Relaxed crystal structures

PbBiO(PO4) (P-1), relaxed in r2SCAN:
{"group": "P-1", "cell": {"a": 5.894, "b": 6.939, "c": 6.992, "alpha": 106.97, "beta": 108.67, "gamma": 102.01}, "sites": [["Pb", "2i", 0.1634, 0.1181, 0.3257], ["Bi", "2i", 0.3863, 0.7293, 0.9464], ["P", "2i", 0.186, 0.6581, 0.3615], ["O", "2i", 0.0211, 0.2384, 0.6394], ["O", "2i", 0.0619, 0.42, 0.2024], ["O", "2i", 0.2604, 0.9941, 0.962], ["O", "2i", 0.3414, 0.6695, 0.5912], ["O", "2i", 0.3737, 0.781, 0.2907]]}

Y2Bi4O9 (C222), relaxed in r2SCAN:
{"group": "C222", "cell": {"a": 16.443, "b": 5.469, "c": 5.477}, "sites": [["Bi", "8l", 0.0968, 0.2425, 0.2375], ["Y", "4k", 0.25, 0.25, 0.7365], ["O", "2a", 0, 0, 0], ["O", "4e", 0.1698, 0, 0], ["O", "4e", 0.3387, 0, 0], ["O", "4f", 0.1578, 0, 0.5], ["O", "4f", 0.3265, 0, 0.5]]}

LaBiUO6 (P3m1), relaxed in r2SCAN:
{"group": "P3m1", "cell": {"a": 3.932, "c": 9.568}, "sites": [["U", "1a", 0, 0, 0], ["Bi", "1b", "1/3", "2/3", 0.3496], ["La", "1c", "2/3", "1/3", 0.6703], ["O", "1a", 0, 0, 0.2011], ["O", "1a", 0, 0, 0.7891], ["O", "1b", "1/3", "2/3", 0.0449], ["O", "1c", "2/3", "1/3", 0.9402], ["O", "1b", "1/3", "2/3", 0.5841], ["O", "1c", "2/3", "1/3", 0.4063]]}

LaBi3O6 (P2/c), relaxed in r2SCAN:
{"group": "P2/c", "cell": {"a": 11.524, "b": 5.68, "c": 5.692, "beta": 85.13}, "sites": [["La", "2e", 0, 0.2624, 0.25], ["Bi", "2f", 0.5, 0.1648, 0.25], ["Bi", "4g", 0.2231, 0.7649, 0.2269], ["O", "4g", 0.1301, -0.0044, -0.0259], ["O", "4g", 0.1315, 0.4876, -0.0336], ["O", "4g", 0.3921, 0.0726, -0.0539]]}

Bi2UO6 (Immm), relaxed in r2SCAN:
{"group": "Immm", "cell": {"a": 3.962, "b": 11.369, "c": 5.45}, "sites": [["U", "2a", 0, 0, 0], ["Bi", "4g", 0, 0.3391, 0], ["O", "4j", 0.5, 0, 0.2311], ["O", "8l", 0, 0.1489, 0.2381]]}

Pb2Bi2U2O11 (Pm), relaxed in r2SCAN:
{"group": "Pm", "cell": {"a": 6.7, "b": 3.938, "c": 9.917, "beta": 90.05}, "sites": [["U", "1a", 0, 0, 0], ["U", "1b", 0.507, 0.5, -0.0015], ["Pb", "1a", 0.3179, 0, 0.3172], ["Bi", "1b", 0.8484, 0.5, 0.3553], ["Bi", "1a", 0.6981, 0, 0.6589], ["Pb", "1b", 0.1553, 0.5, 0.6811], ["O", "1a", 0.0065, 0, 0.2027], ["O", "1b", 0.4945, 0.5, 0.1886], ["O", "1a", -0.0087, 0, 0.7683], ["O", "1b", 0.5236, 0.5, 0.8094], ["O", "1a", 0.3235, 0, 0.0411], ["O", "1b", 0.8475, 0.5, 0.0531], ["O", "1a", 0.6856, 0, 0.9557], ["O", "1b", 0.1598, 0.5, 0.9313], ["O", "1b", 0.8307, 0.5, 0.6003], ["O", "1a", 0.7186, 0, 0.4386], ["O", "1b", 0.1543, 0.5, 0.4168]]}

Bi4V2O11 (Cm), relaxed in r2SCAN:
{"group": "Cm", "cell": {"a": 5.679, "b": 15.153, "c": 5.631, "beta": 92.2}, "sites": [["V", "2a", 0.04, 0, 0.01], ["V", "2a", 0.4695, 0, 0.4395], ["Bi", "4b", 0.5419, 0.1612, 0.9519], ["Bi", "4b", -0.0287, 0.1762, 0.4745], ["O", "2a", 0.1689, 0, 0.3088], ["O", "2a", 0.2628, 0, 0.8336], ["O", "2a", 0.6237, 0, 0.1976], ["O", "4b", 0.9101, 0.1012, -0.0458], ["O", "4b", 0.5505, 0.0977, 0.5704], ["O", "4b", 0.2218, 0.2502, 0.2449], ["O", "4b", 0.2414, 0.2471, 0.7274]]}
